Relaxed structures from a DFT study of the reaction AsH3(g) → AsH2* + H* (dissociative adsorption) at the two atoms of one dimer (bare Si and bare Si) on clean Si(001)-2×1, with one Sb atom just under the site

They can include metastable forms and reference structures, such as a clean host or a free molecule. Learned potentials proposed many of the starting structures, and made any amorphous part.

A slab (AsH35SbSi111, net moment 1 μB), relaxed in r2SCAN+rVV10 with the first 64 atoms held:
148
Lattice="15.3748 0 0 0 15.3748 0 0 0 25" pbc="T T F"
H 1.922 0.789 6
H 5.766 0.789 6
H 9.609 0.789 6
H 13.453 0.789 6
H 1.922 3.055 6
H 5.766 3.055 6
H 9.609 3.055 6
H 13.453 3.055 6
H 1.922 4.633 6
H 5.766 4.633 6
H 9.609 4.633 6
H 13.453 4.633 6
H 1.922 6.899 6
H 5.766 6.899 6
H 9.609 6.899 6
H 13.453 6.899 6
H 1.922 8.476 6
H 5.766 8.476 6
H 9.609 8.476 6
H 13.453 8.476 6
H 1.922 10.742 6
H 5.766 10.742 6
H 9.609 10.742 6
H 13.453 10.742 6
H 1.922 12.32 6
H 5.766 12.32 6
H 9.609 12.32 6
H 13.453 12.32 6
H 1.922 14.586 6
H 5.766 14.586 6
H 9.609 14.586 6
H 13.453 14.586 6
Si 1.922 1.922 6.968
Si 5.766 1.922 6.968
Si 9.609 1.922 6.968
Si 13.453 1.922 6.968
Si 1.922 5.766 6.968
Si 5.766 5.766 6.968
Si 9.609 5.766 6.968
Si 13.453 5.766 6.968
Si 1.922 9.609 6.968
Si 5.766 9.609 6.968
Si 9.609 9.609 6.968
Si 13.453 9.609 6.968
Si 1.922 13.453 6.968
Si 5.766 13.453 6.968
Si 9.609 13.453 6.968
Si 13.453 13.453 6.968
Si 0 1.922 8.327
Si 3.844 1.922 8.327
Si 7.687 1.922 8.327
Si 11.531 1.922 8.327
Si 0 5.766 8.327
Si 3.844 5.766 8.327
Si 7.687 5.766 8.327
Si 11.531 5.766 8.327
Si 0 9.609 8.327
Si 3.844 9.609 8.327
Si 7.687 9.609 8.327
Si 11.531 9.609 8.327
Si 0 13.453 8.327
Si 3.844 13.453 8.327
Si 7.687 13.453 8.327
Si 11.531 13.453 8.327
Si 3.876 0.002 9.692
Si 7.635 0.002 9.69
Si 11.549 -0.001 9.681
Si 3.892 3.838 9.674
Si 7.654 3.844 9.678
Si 11.578 3.844 9.68
Si 15.348 3.843 9.682
Si 3.858 7.691 9.682
Si 7.634 7.685 9.689
Si 11.553 7.691 9.681
Si 15.31 7.69 9.679
Si 3.914 11.531 9.685
Si 7.679 11.531 9.691
Si 11.587 11.529 9.689
Si 15.358 11.53 9.69
Si 15.321 15.372 9.675
Si 1.94 3.84 10.938
Si 9.617 3.835 10.935
Si 1.888 7.694 10.938
Si 9.595 7.713 10.949
Si 1.959 11.529 10.943
Si 1.899 15.373 10.936
Si 9.593 0.004 10.953
Si 9.639 11.521 10.965
Si 5.772 3.812 11.128
Si 13.466 3.848 11.134
Si 5.735 7.712 11.136
Si 13.428 7.697 11.138
Si 5.8 11.529 11.147
Si 13.478 11.524 11.146
Si 13.434 15.358 11.122
Si 5.754 0.01 11.16
Si 9.654 5.771 12.214
Si 1.928 1.919 12.265
Si 9.56 1.927 12.269
Si 1.887 5.766 12.253
Si 1.931 9.608 12.278
Si 9.639 9.61 12.308
Si 1.926 13.454 12.267
Si 9.612 13.455 12.278
Si 13.48 1.909 12.511
Si 5.637 5.755 12.475
Si 13.448 5.771 12.539
Si 13.453 13.451 12.548
Si 5.801 1.925 12.591
Si 5.794 9.616 12.574
Si 13.444 9.607 12.564
Si 5.777 13.453 12.556
Si 11.446 1.911 13.73
Si 0.108 1.801 13.796
Si 3.743 2.03 13.803
Si 3.679 5.656 13.795
Si 11.407 5.813 13.763
Si 0.089 5.878 13.801
Si 0.104 9.498 13.803
Si 7.824 9.506 13.837
Si 3.755 9.72 13.814
Si 11.426 9.66 13.827
Si 11.434 13.328 13.814
Si 3.743 13.352 13.803
Si 0.107 13.554 13.796
Si 7.801 13.552 13.815
Si 7.841 1.93 13.853
Sb 7.772 5.78 13.951
Si 2.848 0.002 14.536
Si 0.973 3.84 14.521
Si 2.846 7.702 14.541
Si 0.991 11.525 14.535
Si 8.702 11.536 14.527
Si 10.49 15.321 14.539
Si 10.584 3.829 14.773
Si 10.683 7.724 14.921
Si 8.287 0.023 15.219
Si 10.918 11.512 15.24
Si 3.189 3.84 15.258
Si 0.622 7.688 15.267
Si 3.214 11.538 15.259
Si 0.62 15.365 15.264
Si 8.275 3.673 15.443
Si 8.332 7.837 15.491
As 11.674 3.907 16.944
H 13.172 4.012 17.017
H 11.27 5.055 17.817
H 11.427 2.75 17.865

A slab (AsH35SbSi111, net moment 1 μB), relaxed in r2SCAN+rVV10 with the first 64 atoms held:
148
Lattice="15.3748 0 0 0 15.3748 0 0 0 25" pbc="T T F"
H 1.922 0.789 6
H 5.766 0.789 6
H 9.609 0.789 6
H 13.453 0.789 6
H 1.922 3.055 6
H 5.766 3.055 6
H 9.609 3.055 6
H 13.453 3.055 6
H 1.922 4.633 6
H 5.766 4.633 6
H 9.609 4.633 6
H 13.453 4.633 6
H 1.922 6.899 6
H 5.766 6.899 6
H 9.609 6.899 6
H 13.453 6.899 6
H 1.922 8.476 6
H 5.766 8.476 6
H 9.609 8.476 6
H 13.453 8.476 6
H 1.922 10.742 6
H 5.766 10.742 6
H 9.609 10.742 6
H 13.453 10.742 6
H 1.922 12.32 6
H 5.766 12.32 6
H 9.609 12.32 6
H 13.453 12.32 6
H 1.922 14.586 6
H 5.766 14.586 6
H 9.609 14.586 6
H 13.453 14.586 6
Si 1.922 1.922 6.968
Si 5.766 1.922 6.968
Si 9.609 1.922 6.968
Si 13.453 1.922 6.968
Si 1.922 5.766 6.968
Si 5.766 5.766 6.968
Si 9.609 5.766 6.968
Si 13.453 5.766 6.968
Si 1.922 9.609 6.968
Si 5.766 9.609 6.968
Si 9.609 9.609 6.968
Si 13.453 9.609 6.968
Si 1.922 13.453 6.968
Si 5.766 13.453 6.968
Si 9.609 13.453 6.968
Si 13.453 13.453 6.968
Si 0 1.922 8.327
Si 3.844 1.922 8.327
Si 7.687 1.922 8.327
Si 11.531 1.922 8.327
Si 0 5.766 8.327
Si 3.844 5.766 8.327
Si 7.687 5.766 8.327
Si 11.531 5.766 8.327
Si 0 9.609 8.327
Si 3.844 9.609 8.327
Si 7.687 9.609 8.327
Si 11.531 9.609 8.327
Si 0 13.453 8.327
Si 3.844 13.453 8.327
Si 7.687 13.453 8.327
Si 11.531 13.453 8.327
Si 3.861 0 9.688
Si 7.635 0 9.688
Si 11.555 0.002 9.685
Si 15.32 -0.001 9.685
Si 3.88 3.838 9.676
Si 7.665 3.845 9.684
Si 11.583 3.842 9.69
Si 15.344 3.843 9.682
Si 3.848 7.692 9.679
Si 7.638 7.686 9.687
Si 11.565 7.689 9.68
Si 15.317 7.69 9.684
Si 3.906 11.529 9.683
Si 7.676 11.529 9.685
Si 11.6 11.53 9.679
Si 15.363 11.532 9.682
Si 1.929 3.839 10.946
Si 9.605 7.71 10.942
Si 1.953 11.533 10.944
Si 9.648 11.526 10.939
Si 9.594 15.372 10.949
Si 1.896 -0.002 10.954
Si 9.623 3.823 10.96
Si 1.891 7.694 10.956
Si 5.773 3.809 11.117
Si 13.472 3.845 11.148
Si 5.731 7.715 11.12
Si 13.433 7.696 11.147
Si 5.796 11.526 11.137
Si 13.489 11.539 11.134
Si 5.743 15.37 11.14
Si 13.432 15.371 11.141
Si 9.698 5.777 12.227
Si 1.914 1.923 12.276
Si 9.606 1.908 12.299
Si 1.881 5.762 12.261
Si 1.93 9.619 12.277
Si 9.642 9.612 12.278
Si 1.928 13.448 12.275
Si 9.628 13.448 12.253
Si 5.58 5.756 12.446
Si 13.458 1.915 12.546
Si 13.463 9.627 12.546
Si 5.772 13.446 12.541
Si 5.751 1.913 12.561
Si 13.454 5.773 12.551
Si 5.777 9.611 12.561
Si 13.452 13.45 12.552
Si 7.826 13.524 13.74
Si 7.776 1.741 13.816
Si 0.102 1.818 13.807
Si 3.724 2.031 13.805
Si 11.44 2.008 13.809
Si 3.66 5.647 13.808
Si 11.435 5.697 13.816
Si 0.093 5.866 13.81
Si 0.113 9.516 13.804
Si 7.838 9.546 13.771
Si 3.747 9.718 13.804
Si 11.455 9.774 13.815
Si 3.749 13.349 13.798
Si 11.423 13.333 13.804
Si 0.11 13.55 13.803
Sb 7.731 5.853 13.905
Si 0.976 3.84 14.546
Si 2.849 7.7 14.532
Si 10.6 7.755 14.545
Si 2.864 15.372 14.529
Si 10.54 15.356 14.523
Si 0.994 11.534 14.552
Si 8.767 3.647 14.67
Si 8.577 11.545 14.754
Si 0.631 7.692 15.249
Si 8.314 15.302 15.241
Si 0.643 15.369 15.246
Si 3.202 3.834 15.285
Si 10.998 3.84 15.279
Si 3.236 11.536 15.265
Si 10.929 11.554 15.328
Si 8.406 7.89 15.417
H 5.807 11.582 16.619
As 7.308 11.577 16.821
H 7.5 12.758 17.723
H 7.481 10.442 17.784

A slab (AsH35SbSi111, net moment 1 μB), relaxed in r2SCAN+rVV10 with the first 64 atoms held:
148
Lattice="15.3748 0 0 0 15.3748 0 0 0 25" pbc="T T F"
H 1.922 0.789 6
H 5.766 0.789 6
H 9.609 0.789 6
H 13.453 0.789 6
H 1.922 3.055 6
H 5.766 3.055 6
H 9.609 3.055 6
H 13.453 3.055 6
H 1.922 4.633 6
H 5.766 4.633 6
H 9.609 4.633 6
H 13.453 4.633 6
H 1.922 6.899 6
H 5.766 6.899 6
H 9.609 6.899 6
H 13.453 6.899 6
H 1.922 8.476 6
H 5.766 8.476 6
H 9.609 8.476 6
H 13.453 8.476 6
H 1.922 10.742 6
H 5.766 10.742 6
H 9.609 10.742 6
H 13.453 10.742 6
H 1.922 12.32 6
H 5.766 12.32 6
H 9.609 12.32 6
H 13.453 12.32 6
H 1.922 14.586 6
H 5.766 14.586 6
H 9.609 14.586 6
H 13.453 14.586 6
Si 1.922 1.922 6.968
Si 5.766 1.922 6.968
Si 9.609 1.922 6.968
Si 13.453 1.922 6.968
Si 1.922 5.766 6.968
Si 5.766 5.766 6.968
Si 9.609 5.766 6.968
Si 13.453 5.766 6.968
Si 1.922 9.609 6.968
Si 5.766 9.609 6.968
Si 9.609 9.609 6.968
Si 13.453 9.609 6.968
Si 1.922 13.453 6.968
Si 5.766 13.453 6.968
Si 9.609 13.453 6.968
Si 13.453 13.453 6.968
Si 0 1.922 8.327
Si 3.844 1.922 8.327
Si 7.687 1.922 8.327
Si 11.531 1.922 8.327
Si 0 5.766 8.327
Si 3.844 5.766 8.327
Si 7.687 5.766 8.327
Si 11.531 5.766 8.327
Si 0 9.609 8.327
Si 3.844 9.609 8.327
Si 7.687 9.609 8.327
Si 11.531 9.609 8.327
Si 0 13.453 8.327
Si 3.844 13.453 8.327
Si 7.687 13.453 8.327
Si 11.531 13.453 8.327
Si 3.863 0.001 9.688
Si 7.634 0.001 9.687
Si 15.321 0.001 9.684
Si 3.879 3.839 9.671
Si 7.662 3.846 9.678
Si 11.591 3.843 9.681
Si 15.345 3.843 9.681
Si 3.847 7.692 9.679
Si 7.638 7.684 9.689
Si 11.562 7.69 9.681
Si 15.315 7.687 9.685
Si 3.908 11.53 9.687
Si 7.677 11.529 9.693
Si 11.59 11.531 9.689
Si 15.364 11.532 9.683
Si 11.557 15.373 9.682
Si 1.931 3.839 10.941
Si 9.628 3.823 10.935
Si 9.604 7.701 10.948
Si 1.954 11.533 10.948
Si 9.596 15.369 10.942
Si 1.898 0 10.953
Si 1.89 7.693 10.955
Si 9.64 11.525 10.966
Si 13.433 0.002 11.138
Si 5.769 3.809 11.109
Si 13.473 3.845 11.145
Si 5.729 7.722 11.121
Si 13.43 7.687 11.148
Si 5.799 11.527 11.149
Si 13.487 11.537 11.136
Si 5.743 15.368 11.142
Si 9.73 5.76 12.217
Si 1.919 1.926 12.273
Si 9.628 1.91 12.26
Si 1.884 5.759 12.26
Si 1.928 9.615 12.28
Si 9.632 9.603 12.301
Si 1.926 13.453 12.276
Si 9.611 13.456 12.281
Si 5.579 5.757 12.436
Si 13.452 1.922 12.546
Si 13.471 9.618 12.54
Si 13.462 13.458 12.545
Si 5.759 1.916 12.553
Si 13.445 5.763 12.558
Si 5.773 9.613 12.576
Si 5.766 13.45 12.557
Si 7.824 1.78 13.748
Si 0.105 1.817 13.804
Si 3.732 2.026 13.8
Si 11.431 2.043 13.806
Si 3.666 5.656 13.806
Si 11.431 5.658 13.837
Si 0.093 5.866 13.809
Si 0.111 9.509 13.804
Si 7.817 9.536 13.822
Si 3.738 9.722 13.815
Si 11.463 9.728 13.804
Si 3.739 13.343 13.808
Si 11.438 13.369 13.799
Si 0.11 13.557 13.802
Si 7.792 13.565 13.808
Sb 7.754 5.877 13.855
Si 10.544 0.014 14.524
Si 2.839 7.704 14.539
Si 0.981 11.533 14.543
Si 8.699 11.559 14.53
Si 2.854 15.37 14.527
Si 0.973 3.84 14.552
Si 10.63 7.719 14.596
Si 8.661 3.673 14.853
Si 10.919 11.55 15.241
Si 0.635 -0.002 15.256
Si 8.317 0.002 15.251
Si 3.214 3.834 15.277
Si 11.002 3.828 15.347
Si 0.619 7.688 15.259
Si 3.206 11.536 15.27
Si 8.415 7.864 15.449
H 5.898 3.662 16.748
As 7.396 3.71 16.927
H 7.56 4.918 17.799
H 7.635 2.6 17.902

A slab (AsH35SbSi111, net moment 1 μB), relaxed in r2SCAN+rVV10 with the first 64 atoms held:
148
Lattice="15.3748 0 0 0 15.3748 0 0 0 25" pbc="T T F"
H 1.922 0.789 6
H 5.766 0.789 6
H 9.609 0.789 6
H 13.453 0.789 6
H 1.922 3.055 6
H 5.766 3.055 6
H 9.609 3.055 6
H 13.453 3.055 6
H 1.922 4.633 6
H 5.766 4.633 6
H 9.609 4.633 6
H 13.453 4.633 6
H 1.922 6.899 6
H 5.766 6.899 6
H 9.609 6.899 6
H 13.453 6.899 6
H 1.922 8.476 6
H 5.766 8.476 6
H 9.609 8.476 6
H 13.453 8.476 6
H 1.922 10.742 6
H 5.766 10.742 6
H 9.609 10.742 6
H 13.453 10.742 6
H 1.922 12.32 6
H 5.766 12.32 6
H 9.609 12.32 6
H 13.453 12.32 6
H 1.922 14.586 6
H 5.766 14.586 6
H 9.609 14.586 6
H 13.453 14.586 6
Si 1.922 1.922 6.968
Si 5.766 1.922 6.968
Si 9.609 1.922 6.968
Si 13.453 1.922 6.968
Si 1.922 5.766 6.968
Si 5.766 5.766 6.968
Si 9.609 5.766 6.968
Si 13.453 5.766 6.968
Si 1.922 9.609 6.968
Si 5.766 9.609 6.968
Si 9.609 9.609 6.968
Si 13.453 9.609 6.968
Si 1.922 13.453 6.968
Si 5.766 13.453 6.968
Si 9.609 13.453 6.968
Si 13.453 13.453 6.968
Si 0 1.922 8.327
Si 3.844 1.922 8.327
Si 7.687 1.922 8.327
Si 11.531 1.922 8.327
Si 0 5.766 8.327
Si 3.844 5.766 8.327
Si 7.687 5.766 8.327
Si 11.531 5.766 8.327
Si 0 9.609 8.327
Si 3.844 9.609 8.327
Si 7.687 9.609 8.327
Si 11.531 9.609 8.327
Si 0 13.453 8.327
Si 3.844 13.453 8.327
Si 7.687 13.453 8.327
Si 11.531 13.453 8.327
Si 3.869 0.002 9.694
Si 7.636 0.003 9.692
Si 15.313 0 9.681
Si 3.889 3.838 9.674
Si 7.672 3.845 9.687
Si 11.585 3.842 9.688
Si 15.342 3.843 9.685
Si 3.848 7.692 9.678
Si 7.638 7.684 9.683
Si 11.563 7.689 9.676
Si 15.307 7.689 9.679
Si 3.906 11.532 9.68
Si 7.675 11.53 9.686
Si 11.592 11.53 9.684
Si 15.357 11.532 9.684
Si 11.546 15.373 9.688
Si 1.893 0.002 10.942
Si 1.937 3.838 10.936
Si 1.884 7.693 10.941
Si 9.601 7.686 10.935
Si 1.953 11.534 10.938
Si 9.588 0.008 10.963
Si 9.631 3.822 10.961
Si 9.638 11.523 10.95
Si 13.429 0.001 11.136
Si 5.776 3.808 11.121
Si 5.733 7.714 11.118
Si 13.43 7.686 11.145
Si 5.794 11.542 11.135
Si 13.482 11.535 11.139
Si 5.751 0.011 11.158
Si 13.471 3.843 11.151
Si 9.732 5.765 12.23
Si 1.923 1.923 12.272
Si 9.606 1.915 12.312
Si 1.883 5.763 12.254
Si 1.923 9.614 12.269
Si 9.664 9.596 12.26
Si 9.619 13.447 12.275
Si 1.927 13.454 12.268
Si 5.595 5.76 12.449
Si 5.753 9.621 12.546
Si 13.453 9.617 12.545
Si 13.454 13.457 12.547
Si 5.789 1.928 12.593
Si 13.444 1.912 12.551
Si 13.428 5.767 12.56
Si 5.774 13.455 12.557
Si 7.814 9.614 13.743
Si 0.098 1.812 13.799
Si 7.833 1.844 13.842
Si 3.738 2.039 13.809
Si 11.439 2.049 13.831
Si 3.665 5.652 13.806
Si 11.419 5.687 13.841
Si 0.083 5.867 13.797
Si 0.103 9.51 13.798
Si 3.734 9.731 13.813
Si 11.431 9.68 13.8
Si 3.741 13.353 13.804
Si 11.432 13.366 13.806
Si 0.107 13.56 13.799
Si 7.8 13.575 13.814
Sb 7.763 5.723 13.879
Si 2.854 0.007 14.538
Si 10.544 0.021 14.537
Si 0.976 3.84 14.538
Si 2.831 7.705 14.532
Si 0.993 11.534 14.539
Si 8.749 11.592 14.532
Si 10.922 7.706 14.981
Si 8.668 3.65 15.112
Si 8.528 7.855 15.123
Si 0.613 7.688 15.249
Si 10.958 11.527 15.239
Si 0.631 0 15.256
Si 3.2 3.841 15.282
Si 11.051 3.853 15.335
Si 3.218 11.544 15.273
Si 8.325 15.373 15.25
H 11.433 7.708 16.384
H 6.263 7.71 16.871
As 7.68 8.01 17.337
H 7.959 6.54 17.608

A slab (AsH35SbSi111, net moment 1 μB), relaxed in r2SCAN+rVV10 with the first 64 atoms held:
148
Lattice="15.3748 0 0 0 15.3748 0 0 0 25" pbc="T T F"
H 1.922 0.789 6
H 5.766 0.789 6
H 9.609 0.789 6
H 13.453 0.789 6
H 1.922 3.055 6
H 5.766 3.055 6
H 9.609 3.055 6
H 13.453 3.055 6
H 1.922 4.633 6
H 5.766 4.633 6
H 9.609 4.633 6
H 13.453 4.633 6
H 1.922 6.899 6
H 5.766 6.899 6
H 9.609 6.899 6
H 13.453 6.899 6
H 1.922 8.476 6
H 5.766 8.476 6
H 9.609 8.476 6
H 13.453 8.476 6
H 1.922 10.742 6
H 5.766 10.742 6
H 9.609 10.742 6
H 13.453 10.742 6
H 1.922 12.32 6
H 5.766 12.32 6
H 9.609 12.32 6
H 13.453 12.32 6
H 1.922 14.586 6
H 5.766 14.586 6
H 9.609 14.586 6
H 13.453 14.586 6
Si 1.922 1.922 6.968
Si 5.766 1.922 6.968
Si 9.609 1.922 6.968
Si 13.453 1.922 6.968
Si 1.922 5.766 6.968
Si 5.766 5.766 6.968
Si 9.609 5.766 6.968
Si 13.453 5.766 6.968
Si 1.922 9.609 6.968
Si 5.766 9.609 6.968
Si 9.609 9.609 6.968
Si 13.453 9.609 6.968
Si 1.922 13.453 6.968
Si 5.766 13.453 6.968
Si 9.609 13.453 6.968
Si 13.453 13.453 6.968
Si 0 1.922 8.327
Si 3.844 1.922 8.327
Si 7.687 1.922 8.327
Si 11.531 1.922 8.327
Si 0 5.766 8.327
Si 3.844 5.766 8.327
Si 7.687 5.766 8.327
Si 11.531 5.766 8.327
Si 0 9.609 8.327
Si 3.844 9.609 8.327
Si 7.687 9.609 8.327
Si 11.531 9.609 8.327
Si 0 13.453 8.327
Si 3.844 13.453 8.327
Si 7.687 13.453 8.327
Si 11.531 13.453 8.327
Si 3.875 0.003 9.694
Si 7.642 0.003 9.693
Si 11.551 0.002 9.682
Si 15.322 0.002 9.677
Si 3.888 3.838 9.673
Si 7.671 3.845 9.687
Si 11.584 3.843 9.689
Si 15.343 3.842 9.685
Si 3.851 7.691 9.678
Si 7.639 7.684 9.684
Si 11.561 7.687 9.675
Si 15.312 7.687 9.676
Si 3.908 11.532 9.682
Si 7.671 11.53 9.688
Si 11.577 11.529 9.69
Si 15.356 11.532 9.685
Si 1.899 0.003 10.94
Si 1.937 3.839 10.937
Si 1.886 7.692 10.941
Si 9.603 7.691 10.938
Si 1.952 11.534 10.939
Si 9.599 0.009 10.959
Si 9.629 3.823 10.962
Si 9.625 11.521 10.967
Si 13.436 0.009 11.124
Si 5.774 3.807 11.12
Si 5.735 7.716 11.121
Si 13.434 7.678 11.135
Si 5.792 11.542 11.144
Si 13.474 11.535 11.136
Si 5.756 0.01 11.159
Si 13.47 3.843 11.151
Si 9.725 5.767 12.228
Si 1.923 1.923 12.272
Si 9.609 1.914 12.311
Si 1.879 5.764 12.255
Si 1.921 9.613 12.268
Si 9.622 9.593 12.278
Si 1.929 13.455 12.267
Si 9.589 13.454 12.27
Si 5.593 5.758 12.449
Si 13.469 9.607 12.531
Si 13.472 13.468 12.529
Si 5.789 1.928 12.592
Si 13.445 1.912 12.551
Si 13.429 5.767 12.56
Si 5.754 9.617 12.555
Si 5.779 13.459 12.565
Si 0.1 1.812 13.799
Si 7.833 1.839 13.841
Si 3.738 2.038 13.809
Si 11.441 2.062 13.836
Si 3.663 5.652 13.805
Si 11.414 5.681 13.83
Si 0.081 5.869 13.802
Si 0.106 9.503 13.801
Si 7.803 9.618 13.771
Si 11.445 9.586 13.768
Si 3.731 9.729 13.811
Si 3.743 13.354 13.801
Si 11.442 13.459 13.763
Si 0.112 13.566 13.798
Si 7.813 13.555 13.807
Sb 7.758 5.705 13.883
Si 2.852 0.007 14.536
Si 0.975 3.84 14.539
Si 2.827 7.705 14.531
Si 0.987 11.535 14.536
Si 10.498 0.063 14.553
Si 10.758 11.529 14.883
Si 8.453 11.571 14.852
Si 10.904 7.668 15.011
Si 8.673 3.638 15.113
Si 8.513 7.835 15.112
Si 0.629 0.002 15.26
Si 3.197 3.84 15.28
Si 11.057 3.859 15.335
Si 0.61 7.686 15.259
Si 3.21 11.545 15.266
Si 8.284 15.365 15.251
H 7.965 7.791 16.497
As 11.931 7.689 17.16
H 11.112 8.895 17.594
H 10.915 6.718 17.735

A slab (AsH35SbSi111, net moment 1 μB), relaxed in r2SCAN+rVV10 with the first 64 atoms held:
148
Lattice="15.3748 0 0 0 15.3748 0 0 0 25" pbc="T T F"
H 1.922 0.789 6
H 5.766 0.789 6
H 9.609 0.789 6
H 13.453 0.789 6
H 1.922 3.055 6
H 5.766 3.055 6
H 9.609 3.055 6
H 13.453 3.055 6
H 1.922 4.633 6
H 5.766 4.633 6
H 9.609 4.633 6
H 13.453 4.633 6
H 1.922 6.899 6
H 5.766 6.899 6
H 9.609 6.899 6
H 13.453 6.899 6
H 1.922 8.476 6
H 5.766 8.476 6
H 9.609 8.476 6
H 13.453 8.476 6
H 1.922 10.742 6
H 5.766 10.742 6
H 9.609 10.742 6
H 13.453 10.742 6
H 1.922 12.32 6
H 5.766 12.32 6
H 9.609 12.32 6
H 13.453 12.32 6
H 1.922 14.586 6
H 5.766 14.586 6
H 9.609 14.586 6
H 13.453 14.586 6
Si 1.922 1.922 6.968
Si 5.766 1.922 6.968
Si 9.609 1.922 6.968
Si 13.453 1.922 6.968
Si 1.922 5.766 6.968
Si 5.766 5.766 6.968
Si 9.609 5.766 6.968
Si 13.453 5.766 6.968
Si 1.922 9.609 6.968
Si 5.766 9.609 6.968
Si 9.609 9.609 6.968
Si 13.453 9.609 6.968
Si 1.922 13.453 6.968
Si 5.766 13.453 6.968
Si 9.609 13.453 6.968
Si 13.453 13.453 6.968
Si 0 1.922 8.327
Si 3.844 1.922 8.327
Si 7.687 1.922 8.327
Si 11.531 1.922 8.327
Si 0 5.766 8.327
Si 3.844 5.766 8.327
Si 7.687 5.766 8.327
Si 11.531 5.766 8.327
Si 0 9.609 8.327
Si 3.844 9.609 8.327
Si 7.687 9.609 8.327
Si 11.531 9.609 8.327
Si 0 13.453 8.327
Si 3.844 13.453 8.327
Si 7.687 13.453 8.327
Si 11.531 13.453 8.327
Si 3.873 0.002 9.695
Si 7.634 0.002 9.692
Si 11.541 -0.001 9.69
Si 3.895 3.838 9.674
Si 7.672 3.846 9.689
Si 11.587 3.842 9.682
Si 15.349 3.843 9.685
Si 3.851 7.691 9.678
Si 7.633 7.685 9.682
Si 11.558 7.688 9.678
Si 15.308 7.689 9.679
Si 3.905 11.533 9.68
Si 7.673 11.531 9.685
Si 11.589 11.53 9.685
Si 15.356 11.532 9.685
Si 15.317 15.373 9.679
Si 1.896 0.001 10.94
Si 1.944 3.838 10.937
Si 1.886 7.693 10.94
Si 9.594 7.689 10.936
Si 1.953 11.534 10.939
Si 9.583 0.01 10.967
Si 9.639 3.821 10.955
Si 9.635 11.525 10.951
Si 5.776 3.809 11.127
Si 13.472 3.843 11.143
Si 5.733 7.711 11.122
Si 13.429 7.689 11.144
Si 5.792 11.545 11.135
Si 13.479 11.533 11.142
Si 13.43 15.368 11.131
Si 5.753 0.018 11.162
Si 9.706 5.763 12.227
Si 1.93 1.922 12.272
Si 9.579 1.92 12.311
Si 1.889 5.764 12.253
Si 1.922 9.614 12.269
Si 9.656 9.598 12.262
Si 9.615 13.446 12.28
Si 1.926 13.454 12.267
Si 13.468 1.91 12.534
Si 5.619 5.763 12.462
Si 5.751 9.623 12.541
Si 5.812 1.929 12.604
Si 13.445 5.764 12.551
Si 13.449 9.615 12.55
Si 5.773 13.458 12.556
Si 13.451 13.455 12.551
Si 7.806 9.614 13.743
Si 0.109 1.808 13.801
Si 3.75 2.039 13.805
Si 11.453 1.963 13.79
Si 3.676 5.655 13.802
Si 11.425 5.751 13.812
Si 0.092 5.869 13.799
Si 0.102 9.508 13.8
Si 3.733 9.731 13.812
Si 11.423 9.681 13.801
Si 3.741 13.355 13.802
Si 11.428 13.351 13.812
Si 0.108 13.56 13.8
Si 7.794 13.582 13.823
Si 7.846 1.948 13.876
Sb 7.772 5.65 13.905
Si 2.858 0.011 14.537
Si 0.982 3.839 14.537
Si 2.836 7.704 14.532
Si 0.993 11.534 14.539
Si 8.74 11.594 14.537
Si 10.514 15.359 14.557
Si 10.678 3.83 14.959
Si 10.882 7.725 14.995
Si 8.485 7.829 15.106
Si 8.298 0.036 15.228
Si 10.95 11.519 15.248
Si 3.204 3.841 15.273
Si 0.616 7.69 15.253
Si 3.218 11.545 15.27
Si 0.634 15.372 15.26
Si 8.322 3.653 15.51
H 11.407 7.709 16.393
H 6.238 7.688 16.87
As 7.661 7.974 17.329
H 7.929 6.496 17.57
